Relaxed point defects in BeCdSi2P4 (I-4)

Each is one defect in a periodic cell, named by the atoms that it adds and removes. Nearby atoms may have rearranged, and its site needn't be the most stable one. Unless it was free, the lattice is the bulk crystal's, which may come from another functional.

Mo in place of one Si atom (Be6Cd6MoP24Si11, charge +2), loosely relaxed in r2SCAN:
48
Lattice="2.6878 -8.0634 -5.2333 2.6878 8.0634 -5.2333 8.0634 -2.6878 5.2333" pbc="T T T"
Cd 5.378 -2.656 -7.844
Cd 5.34 2.652 -7.813
P 6.826 -4.081 -6.399
P 3.765 -1.257 -6.38
P 9.283 -1.263 -6.431
P 6.928 1.204 -6.357
P 3.897 4.137 -6.421
Be 8.135 -2.717 -5.258
Si 5.389 -5.4 -5.237
Mo 5.342 -0.029 -5.207
Si 10.758 -0.015 -5.237
P 6.657 -6.859 -4.055
P 9.484 -3.926 -4.051
P 6.61 -1.599 -4.058
P 4.153 1.619 -4.09
P 4.128 -3.969 -4.004
P 12.015 -1.498 -4.048
P 9.506 1.468 -4.045
P 6.609 3.934 -4.039
P 4.114 6.869 -4.039
Si 5.429 -8.088 -2.659
Si 10.702 -2.669 -2.668
Cd 2.73 -0.024 -2.666
Cd 8.021 0.029 -2.657
Cd 8.08 -5.407 -2.611
Si 5.361 -2.761 -2.557
Si 5.384 2.767 -2.569
P 9.538 -6.853 -1.196
P 6.613 -3.979 -1.182
P 4.185 -1.428 -1.201
P 9.508 -1.424 -1.228
P 1.259 1.422 -1.243
P 6.579 1.447 -1.203
P 9.548 3.948 -1.202
Be 5.397 -5.315 0.049
Si 2.68 -2.655 -0.007
Si 8.065 -2.698 -0.008
Be 0.026 0.006 -0.028
Be 5.4 -0.009 -0.004
Be 10.656 0.078 -0.027
Si 8.061 2.705 -0.026
Be 10.705 -5.494 0.052
P 9.32 -4.177 1.184
P 6.834 -1.218 1.176
P 9.281 1.263 1.222
Si 8.061 -5.372 2.614
Cd 5.41 -2.678 2.601
Si 8.071 -0.014 2.616

Mo in place of one Si atom (Be6Cd6MoP24Si11, atomic moments summing to 1.6 μB), loosely relaxed in r2SCAN:
48
Lattice="2.6878 -8.0634 -5.2333 2.6878 8.0634 -5.2333 8.0634 -2.6878 5.2333" pbc="T T T"
Cd 5.368 -2.653 -7.855
Cd 5.354 2.647 -7.824
P 6.958 1.277 -6.455
P 6.827 -4.077 -6.407
P 3.792 -1.293 -6.445
P 9.283 -1.263 -6.442
P 3.902 4.132 -6.427
Si 5.382 -5.377 -5.238
Be 8.089 -2.7 -5.24
Mo 5.371 0.002 -5.221
Si 10.745 -0.02 -5.236
P 6.665 -6.856 -4.083
P 9.474 -3.915 -4.06
P 4.115 -3.947 -4.014
P 6.646 -1.582 -3.992
P 11.989 -1.496 -4.037
P 9.512 1.455 -4.028
P 4.069 1.589 -4.008
P 6.622 3.913 -4.032
P 4.136 6.861 -4.042
Si 5.431 -8.055 -2.655
Cd 8.07 -5.398 -2.621
Si 5.389 -2.762 -2.571
Si 10.701 -2.699 -2.642
Cd 2.715 -0.021 -2.631
Cd 8.039 -0.002 -2.634
Si 5.347 2.75 -2.59
P 9.53 -6.842 -1.199
P 6.617 -3.982 -1.162
P 4.185 -1.458 -1.203
P 9.527 -1.425 -1.207
P 1.231 1.427 -1.211
P 6.579 1.454 -1.224
P 9.544 3.945 -1.202
Be 5.407 -5.359 0.034
Be 10.719 -5.44 0.016
Si 2.692 -2.681 0
Si 8.08 -2.692 -0.005
Be 0.01 0.003 -0.002
Be 5.403 -0.005 -0.027
Be 10.696 0.061 -0.006
Si 8.047 2.702 -0.029
P 9.318 -4.175 1.194
P 6.833 -1.216 1.18
P 9.284 1.253 1.202
Si 8.067 -5.376 2.621
Cd 5.394 -2.682 2.601
Si 8.071 -0.008 2.617

Mo in place of one Si atom (Be6Cd6MoP24Si11, charge -2), loosely relaxed in r2SCAN:
48
Lattice="2.6878 -8.0634 -5.2333 2.6878 8.0634 -5.2333 8.0634 -2.6878 5.2333" pbc="T T T"
Cd 5.364 -2.635 -7.853
Cd 5.389 2.627 -7.823
P 9.265 -1.262 -6.458
P 6.832 -4.073 -6.416
P 3.816 -1.295 -6.449
P 6.941 1.269 -6.437
P 3.909 4.12 -6.43
Si 5.392 -5.365 -5.249
Be 8.049 -2.683 -5.229
Mo 5.369 -0.008 -5.247
Si 10.744 -0.044 -5.249
P 6.688 -6.862 -4.125
P 9.451 -3.897 -4.096
P 4.127 -3.939 -4.027
P 6.634 -1.542 -4.014
P 11.986 -1.506 -4.037
P 9.523 1.434 -4.029
P 4.093 1.55 -4.025
P 6.625 3.889 -4.035
P 4.163 6.858 -4.042
Si 5.43 -8.002 -2.657
Cd 8.073 -5.394 -2.643
Si 5.441 -2.76 -2.588
Si 10.708 -2.749 -2.648
Cd 2.753 -0.013 -2.636
Cd 8.048 -0.045 -2.638
Si 5.314 2.726 -2.607
P 9.527 -6.848 -1.209
P 4.207 -1.485 -1.211
P 9.561 -1.44 -1.205
P 1.23 1.421 -1.208
P 6.595 1.454 -1.249
P 9.555 3.931 -1.209
P 6.63 -3.999 -1.146
Be 5.424 -0.005 -0.058
Be 5.418 -5.394 0.012
Be 10.734 -5.422 -0.023
Si 2.71 -2.69 -0.005
Si 8.108 -2.704 -0.014
Be 0.016 -0.006 0.003
Be 10.729 0.041 0.01
Si 8.041 2.694 -0.027
P 9.337 -4.186 1.194
P 6.844 -1.23 1.174
P 9.3 1.239 1.181
Si 8.083 -5.393 2.615
Cd 5.383 -2.692 2.6
Si 8.083 -0.011 2.609

Mo in place of one Si atom (Be6Cd6MoP24Si11, charge -4), loosely relaxed in r2SCAN:
48
Lattice="2.6878 -8.0634 -5.2333 2.6878 8.0634 -5.2333 8.0634 -2.6878 5.2333" pbc="T T T"
Cd 5.369 -2.635 -7.842
Cd 5.381 2.611 -7.79
P 6.824 -4.1 -6.402
P 3.821 -1.311 -6.413
P 9.26 -1.25 -6.441
P 6.957 1.288 -6.407
P 3.917 4.141 -6.421
Si 5.368 -5.396 -5.233
Be 8.038 -2.688 -5.221
Mo 5.38 -0.006 -5.245
Si 10.76 -0.027 -5.219
Be 2.701 2.74 -5.228
Be 8.083 2.689 -5.204
P 6.705 -6.885 -4.142
P 9.446 -3.895 -4.082
P 6.646 3.883 -4.061
P 4.1 -3.953 -4.042
P 6.641 -1.545 -4
P 11.993 -1.516 -4.047
P 9.494 1.449 -4.036
P 4.104 1.56 -4.021
P 4.135 6.898 -4.049
Si 5.42 -7.979 -2.655
Cd 8.068 -5.402 -2.632
Si 5.419 -2.764 -2.613
Si 10.735 -2.763 -2.636
Cd 8.059 -0.057 -2.621
Cd 2.759 -0.019 -2.65
Si 5.334 2.73 -2.619
P 9.523 -6.869 -1.212
P 6.608 -3.992 -1.151
P 4.212 -1.49 -1.221
P 9.59 -1.451 -1.187
P 1.205 1.424 -1.235
P 6.605 1.462 -1.246
P 9.554 3.931 -1.226
Be 5.44 -0.009 -0.06
Be 10.742 -10.733 -0.005
Be 10.74 -5.434 -0.027
Si 2.728 -2.664 0.021
Si 8.099 -2.727 -0.018
Si 8.042 2.704 -0.024
P 6.831 -1.233 1.141
P 9.349 -4.201 1.162
P 9.312 1.238 1.165
Si 8.092 -5.395 2.597
Cd 5.372 -2.678 2.599
Si 8.055 -0.003 2.582

Mo in place of one Si atom (Be6Cd6MoP24Si11, charge -3, atomic moments summing to 0.3 μB), loosely relaxed in r2SCAN:
48
Lattice="2.6878 -8.0634 -5.2333 2.6878 8.0634 -5.2333 8.0634 -2.6878 5.2333" pbc="T T T"
Cd 5.371 -2.642 -7.844
Cd 5.391 2.614 -7.806
P 6.831 -4.098 -6.408
P 3.819 -1.314 -6.428
P 9.267 -1.265 -6.444
P 6.957 1.275 -6.422
P 3.916 4.121 -6.422
Si 5.383 -5.39 -5.239
Be 8.044 -2.695 -5.224
Mo 5.382 -0.014 -5.249
Si 10.756 -0.044 -5.229
Be 2.688 2.722 -5.221
P 6.7 -6.883 -4.131
P 9.454 -3.905 -4.087
P 4.119 -3.953 -4.035
P 6.643 -1.554 -4.007
P 11.996 -1.52 -4.038
P 9.513 1.435 -4.031
P 4.105 1.545 -4.021
P 6.639 3.881 -4.048
P 4.154 6.87 -4.043
Si 5.431 -8.001 -2.652
Cd 8.073 -5.407 -2.637
Si 5.433 -2.767 -2.599
Si 10.725 -2.764 -2.64
Cd 8.059 -0.061 -2.629
Cd 2.758 -0.022 -2.641
Si 5.332 2.718 -2.612
P 9.527 -6.867 -1.207
P 4.211 -1.492 -1.214
P 9.579 -1.455 -1.194
P 1.221 1.414 -1.22
P 6.607 1.449 -1.243
P 9.558 3.924 -1.214
P 6.624 -4.001 -1.149
Be 5.435 -0.015 -0.057
Be 5.412 -5.389 0.024
Be 10.739 -5.436 -0.02
Si 2.721 -2.684 0.007
Si 8.106 -2.723 -0.012
Be 0.009 -0.002 0.002
Si 8.049 2.69 -0.022
P 9.347 -4.201 1.181
P 6.837 -1.239 1.159
P 9.309 1.228 1.179
Si 8.091 -5.401 2.609
Cd 5.381 -2.693 2.603
Si 8.07 -0.018 2.598

Mo in place of one Si atom (Be6Cd6MoP24Si11, charge -1, atomic moments summing to 0.8 μB), loosely relaxed in r2SCAN:
48
Lattice="2.6878 -8.0634 -5.2333 2.6878 8.0634 -5.2333 8.0634 -2.6878 5.2333" pbc="T T T"
Cd 5.367 -2.628 -7.843
Cd 5.37 2.63 -7.822
P 6.833 -4.069 -6.41
P 3.806 -1.277 -6.438
P 9.277 -1.258 -6.448
P 6.951 1.27 -6.448
P 3.905 4.128 -6.431
Si 5.39 -5.371 -5.251
Be 8.069 -2.679 -5.236
Mo 5.373 0.004 -5.225
Si 10.747 -0.026 -5.242
P 6.68 -6.855 -4.11
P 9.46 -3.902 -4.081
P 4.121 -3.952 -4.022
P 6.628 -1.567 -4.01
P 11.983 -1.5 -4.038
P 9.516 1.446 -4.028
P 4.094 1.584 -4.022
P 6.624 3.912 -4.038
P 4.15 6.865 -4.043
Si 5.437 -8.024 -2.656
Cd 8.073 -5.395 -2.637
Si 5.409 -2.767 -2.579
Si 10.699 -2.722 -2.642
Cd 2.748 -0.009 -2.642
Cd 8.031 -0.024 -2.646
Si 5.337 2.753 -2.6
P 9.531 -6.84 -1.202
P 6.62 -3.996 -1.155
P 4.197 -1.47 -1.208
P 9.533 -1.428 -1.207
P 1.235 1.424 -1.218
P 6.592 1.466 -1.236
P 9.547 3.946 -1.207
Be 5.405 -5.377 0.022
Be 10.735 -5.428 0
Si 2.698 -2.678 -0.007
Si 8.092 -2.7 -0.013
Be 0.013 0.005 -0.001
Be 5.418 0.001 -0.048
Be 10.711 0.049 0.006
Si 8.048 2.704 -0.024
P 9.33 -4.174 1.196
P 6.842 -1.22 1.171
P 9.296 1.255 1.202
Si 8.073 -5.38 2.617
Cd 5.389 -2.678 2.596
Si 8.075 -0.006 2.612

Mo in place of one Si atom (Be6Cd6MoP24Si11, charge +1, atomic moments summing to 0.8 μB), loosely relaxed in r2SCAN:
48
Lattice="2.6878 -8.0634 -5.2333 2.6878 8.0634 -5.2333 8.0634 -2.6878 5.2333" pbc="T T T"
Cd 5.383 -2.643 -7.839
Cd 5.33 2.636 -7.81
P 6.832 -4.073 -6.398
P 9.288 -1.268 -6.435
P 3.79 -1.249 -6.412
P 6.948 1.229 -6.433
P 3.889 4.125 -6.421
Si 5.392 -5.393 -5.241
Be 8.113 -2.695 -5.242
Mo 5.364 0.005 -5.212
Si 10.75 -0.017 -5.238
P 6.673 -6.858 -4.078
P 9.472 -3.919 -4.055
P 4.115 -3.98 -4.006
P 6.594 -1.595 -4.021
P 11.994 -1.502 -4.044
P 9.504 1.463 -4.044
P 4.116 1.598 -4.025
P 6.622 3.937 -4.04
P 4.135 6.865 -4.04
Si 5.448 -8.073 -2.661
Si 10.693 -2.683 -2.651
Cd 8.019 0.013 -2.659
Cd 8.075 -5.404 -2.618
Si 5.359 -2.778 -2.561
Cd 2.724 -0.032 -2.65
Si 10.749 2.687 -2.615
Si 5.376 2.775 -2.582
P 9.536 -6.848 -1.197
P 6.614 -3.983 -1.171
P 4.185 -1.447 -1.2
P 9.501 -1.421 -1.218
P 1.248 1.42 -1.228
P 6.585 1.46 -1.219
P 9.55 3.948 -1.202
Be 10.722 -5.474 0.032
Be 5.393 -5.331 0.034
Si 2.681 -2.672 -0.011
Si 8.071 -2.698 -0.004
Be 0.021 0.002 -0.01
Be 5.408 -0.005 -0.024
Be 10.665 0.061 -0.005
Si 8.057 2.71 -0.025
P 9.321 -4.182 1.186
P 6.838 -1.213 1.175
P 9.285 1.269 1.223
Cd 5.409 -2.677 2.599
Si 8.075 -0.01 2.618

Mo in place of one Si atom (Be6Cd6MoP24Si11, charge +2), relaxed in HSE06:
48
Lattice="2.6878 -8.0634 -5.2333 2.6878 8.0634 -5.2333 8.0634 -2.6878 5.2333" pbc="T T T"
Cd 5.378 -2.653 -7.838
Cd 5.34 2.649 -7.808
P 6.83 -4.084 -6.398
P 9.278 -1.26 -6.43
P 3.893 4.135 -6.417
P 3.769 -1.233 -6.347
P 6.933 1.192 -6.335
Be 8.14 -2.72 -5.264
Si 5.39 -5.401 -5.234
Mo 5.35 -0.023 -5.206
Si 10.758 -0.015 -5.238
P 6.658 -6.862 -4.056
P 9.486 -3.922 -4.052
P 6.595 -1.604 -4.086
P 12.019 -1.5 -4.052
P 9.505 1.472 -4.053
P 4.167 1.619 -4.122
P 4.128 -3.964 -4.005
P 6.603 3.926 -4.044
P 4.109 6.874 -4.041
Si 5.423 -8.086 -2.658
Si 10.71 -2.669 -2.667
Cd 2.731 -0.028 -2.67
Cd 8.023 0.025 -2.664
Cd 8.077 -5.403 -2.611
Si 5.358 -2.755 -2.558
Si 5.386 2.756 -2.57
P 9.54 -6.849 -1.197
P 6.61 -3.972 -1.179
P 4.184 -1.428 -1.195
P 9.513 -1.428 -1.225
P 1.261 1.422 -1.242
P 6.579 1.441 -1.199
P 9.552 3.946 -1.199
Be 5.399 -5.309 0.049
Si 2.676 -2.657 -0.004
Si 8.066 -2.696 -0.005
Be 0.026 0.008 -0.032
Be 5.399 -0.01 -0.001
Be 10.65 0.081 -0.031
Si 8.062 2.704 -0.025
Be 10.706 -5.494 0.053
P 9.321 -4.182 1.179
P 6.83 -1.216 1.178
P 9.282 1.263 1.224
Si 8.06 -5.374 2.614
Cd 5.402 -2.685 2.603
Si 8.071 -0.016 2.616

Mo in place of one Si atom (Be6Cd6MoP24Si11, charge +1, atomic moments summing to 0.9 μB), relaxed in HSE06:
48
Lattice="2.6878 -8.0634 -5.2333 2.6878 8.0634 -5.2333 8.0634 -2.6878 5.2333" pbc="T T T"
Cd 5.382 -2.64 -7.832
Cd 5.338 2.633 -7.805
P 6.836 -4.076 -6.397
P 9.28 -1.262 -6.434
P 3.794 -1.239 -6.385
P 6.949 1.217 -6.409
P 3.891 4.126 -6.418
Si 5.392 -5.393 -5.239
Be 8.115 -2.698 -5.246
Mo 5.358 0.013 -5.215
Si 10.751 -0.019 -5.239
P 6.671 -6.862 -4.077
P 9.478 -3.912 -4.054
P 6.58 -1.59 -4.058
P 9.502 1.464 -4.05
P 4.119 -3.97 -4.007
P 12 -1.503 -4.047
P 4.122 1.596 -4.046
P 6.617 3.924 -4.045
P 4.13 6.868 -4.045
Si 5.436 -8.07 -2.659
Cd 2.723 -0.033 -2.654
Cd 8.02 0.006 -2.662
Cd 8.072 -5.399 -2.618
Si 5.363 -2.763 -2.568
Si 10.707 -2.684 -2.646
Si 10.747 2.682 -2.615
Si 5.374 2.762 -2.582
P 9.538 -6.845 -1.197
P 6.61 -3.975 -1.171
P 4.186 -1.444 -1.198
P 9.511 -1.424 -1.213
P 1.247 1.421 -1.226
P 6.584 1.453 -1.215
P 9.551 3.946 -1.199
Be 10.721 -5.475 0.034
Be 5.397 -5.329 0.033
Si 2.683 -2.671 -0.008
Si 8.072 -2.696 -0.001
Be 0.02 0.003 -0.015
Be 5.405 -0.004 -0.018
Be 10.667 0.064 -0.009
Si 8.056 2.708 -0.023
P 9.32 -4.188 1.184
P 6.833 -1.212 1.176
P 9.289 1.266 1.223
Cd 5.4 -2.683 2.601
Si 8.074 -0.012 2.618

Mo in place of one Si atom (Be6Cd6MoP24Si11, atomic moments summing to 1.7 μB), relaxed in HSE06:
48
Lattice="2.6878 -8.0634 -5.2333 2.6878 8.0634 -5.2333 8.0634 -2.6878 5.2333" pbc="T T T"
Cd 5.367 -2.648 -7.85
Cd 5.358 2.644 -7.823
P 6.83 -4.08 -6.409
P 3.802 -1.278 -6.424
P 9.273 -1.258 -6.437
P 6.95 1.268 -6.435
P 3.902 4.131 -6.424
Si 5.38 -5.378 -5.239
Be 8.083 -2.702 -5.242
Mo 5.373 0.004 -5.214
Si 10.747 -0.023 -5.236
P 6.664 -6.859 -4.084
P 9.473 -3.907 -4.064
P 4.115 -3.939 -4.02
P 6.637 -1.58 -4.014
P 11.993 -1.501 -4.039
P 9.509 1.457 -4.035
P 4.079 1.584 -4.028
P 6.618 3.904 -4.038
P 4.137 6.866 -4.043
Si 5.422 -8.047 -2.648
Cd 8.067 -5.394 -2.621
Si 5.388 -2.753 -2.579
Si 10.711 -2.704 -2.638
Cd 2.718 -0.018 -2.636
Cd 8.04 -0.008 -2.637
Si 5.345 2.74 -2.595
Si 10.754 2.683 -2.614
P 9.534 -6.839 -1.194
P 6.609 -3.976 -1.159
P 4.189 -1.452 -1.201
P 9.535 -1.432 -1.2
P 1.227 1.425 -1.209
P 6.579 1.452 -1.223
P 9.547 3.942 -1.199
Be 5.406 -5.361 0.029
Be 10.722 -5.431 0.012
Si 2.694 -2.679 -0.002
Si 8.079 -2.692 0
Be 0.01 0.002 -0.003
Be 5.403 -0.001 -0.024
Be 10.702 0.057 -0.005
Si 8.047 2.701 -0.025
P 9.32 -4.179 1.193
P 6.827 -1.214 1.181
P 9.289 1.248 1.198
Cd 5.386 -2.686 2.604
Si 8.071 -0.008 2.616

Mo in place of one Si atom (Be6Cd6MoP24Si11, charge -1, atomic moments summing to 0.8 μB), relaxed in HSE06:
48
Lattice="2.6878 -8.0634 -5.2333 2.6878 8.0634 -5.2333 8.0634 -2.6878 5.2333" pbc="T T T"
Cd 5.363 -2.627 -7.839
Cd 5.375 2.629 -7.821
P 6.836 -4.069 -6.409
P 3.808 -1.27 -6.423
P 9.268 -1.255 -6.443
P 6.949 1.264 -6.434
P 3.907 4.128 -6.427
Si 5.386 -5.37 -5.248
Be 8.063 -2.681 -5.232
Mo 5.373 0.006 -5.228
Si 10.748 -0.03 -5.239
P 6.678 -6.86 -4.111
P 9.461 -3.896 -4.083
P 4.119 -3.941 -4.026
P 6.618 -1.566 -4.028
P 11.987 -1.506 -4.038
P 9.513 1.449 -4.033
P 4.102 1.581 -4.04
P 6.622 3.902 -4.044
P 4.151 6.869 -4.043
Si 5.43 -8.018 -2.65
Cd 8.07 -5.392 -2.635
Si 5.412 -2.762 -2.587
Si 10.707 -2.727 -2.637
Cd 2.75 -0.005 -2.649
Cd 8.03 -0.031 -2.649
Si 5.329 2.746 -2.605
P 9.533 -6.84 -1.199
P 6.616 -3.988 -1.151
P 4.201 -1.466 -1.208
P 9.544 -1.432 -1.2
P 1.233 1.422 -1.215
P 6.589 1.464 -1.239
P 9.552 3.941 -1.204
Be 5.407 -5.378 0.016
Be 10.735 -5.422 -0.006
Si 2.702 -2.677 -0.007
Si 8.091 -2.696 -0.007
Be 0.015 0.003 0
Be 5.417 0.004 -0.046
Be 10.718 0.046 0.008
Si 8.046 2.703 -0.024
P 9.33 -4.178 1.194
P 6.836 -1.215 1.174
P 9.299 1.251 1.193
Si 8.074 -5.384 2.616
Cd 5.383 -2.683 2.6
Si 8.078 -0.004 2.612

Mo in place of one Si atom (Be6Cd6MoP24Si11, charge -2), relaxed in HSE06:
48
Lattice="2.6878 -8.0634 -5.2333 2.6878 8.0634 -5.2333 8.0634 -2.6878 5.2333" pbc="T T T"
Cd 5.361 -2.629 -7.844
Cd 5.397 2.623 -7.819
P 6.837 -4.076 -6.417
P 3.811 -1.289 -6.432
P 9.259 -1.259 -6.448
P 6.946 1.263 -6.42
P 3.911 4.124 -6.427
Si 5.388 -5.364 -5.249
Be 8.044 -2.688 -5.226
Mo 5.369 -0.009 -5.247
Si 10.746 -0.049 -5.241
P 6.683 -6.866 -4.127
P 9.452 -3.897 -4.1
P 4.127 -3.929 -4.031
P 6.63 -1.549 -4.032
P 11.991 -1.515 -4.033
P 9.522 1.436 -4.032
P 4.099 1.554 -4.046
P 6.623 3.881 -4.043
P 4.163 6.865 -4.044
Si 5.424 -7.996 -2.648
Cd 8.071 -5.395 -2.642
Si 5.443 -2.752 -2.595
Si 10.712 -2.757 -2.642
Cd 8.045 -0.054 -2.645
Cd 2.758 -0.006 -2.648
Si 5.309 2.72 -2.616
P 6.594 1.453 -1.252
P 9.528 -6.852 -1.202
P 4.21 -1.478 -1.212
P 9.569 -1.443 -1.199
P 1.23 1.419 -1.208
P 9.554 3.928 -1.205
P 6.627 -3.992 -1.145
Be 5.423 0 -0.057
Be 5.424 -5.395 0.005
Be 10.733 -5.418 -0.026
Si 2.713 -2.687 -0.005
Si 8.107 -2.7 -0.012
Be 0.016 -0.006 0.001
Be 10.736 0.041 0.015
Si 8.04 2.691 -0.024
P 9.337 -4.186 1.193
P 6.838 -1.226 1.174
P 9.303 1.238 1.179
Si 8.082 -5.394 2.613
Cd 5.375 -2.694 2.601
Si 8.083 -0.01 2.608

Mo in place of one Si atom (Be6Cd6MoP24Si11, charge -3, atomic moments summing to 1.9 μB), relaxed in HSE06:
48
Lattice="2.6878 -8.0634 -5.2333 2.6878 8.0634 -5.2333 8.0634 -2.6878 5.2333" pbc="T T T"
Cd 5.349 -2.563 -7.767
Cd 5.4 2.573 -7.772
P 6.825 -4.099 -6.423
P 3.712 -1.316 -6.366
P 9.253 -1.29 -6.417
P 7.032 1.309 -6.376
P 3.926 4.137 -6.425
Si 5.384 -5.389 -5.256
Mo 5.388 -0.014 -5.302
Be 2.705 -8.066 -5.219
Be 8.049 -2.746 -5.224
Si 10.741 -0.069 -5.228
P 6.678 -6.883 -4.134
P 9.466 -3.924 -4.09
P 6.646 -1.614 -4.083
P 4.097 1.597 -4.103
P 6.634 3.903 -4.066
P 4.1 -3.97 -4.039
P 11.979 -1.536 -4.012
P 9.529 1.44 -4.023
P 4.167 6.881 -4.013
Cd 7.995 -0.061 -2.691
Cd 2.799 0.01 -2.694
Si 5.301 2.733 -2.656
Si 5.443 -7.99 -2.602
Cd 8.06 -5.408 -2.64
Si 5.438 -2.77 -2.64
Si 10.691 -2.767 -2.597
P 6.583 1.47 -1.271
P 9.504 -6.883 -1.2
P 6.638 -3.962 -1.157
P 4.222 -1.481 -1.237
P 9.561 -1.399 -1.2
P 1.231 1.4 -1.223
P 9.559 3.934 -1.205
Be 5.426 0.004 -0.07
Be 10.69 -5.458 -0.012
Be 5.459 -5.347 0.02
Si 2.719 -2.654 -0.009
Si 8.117 -2.683 -0.031
Be 10.733 0.069 0.02
Si 8.047 2.688 -0.031
P 9.333 -4.174 1.187
P 6.843 -1.215 1.165
P 9.315 1.268 1.202
Si 8.094 -5.384 2.618
Cd 5.38 -2.681 2.599
Si 8.087 -0.005 2.61
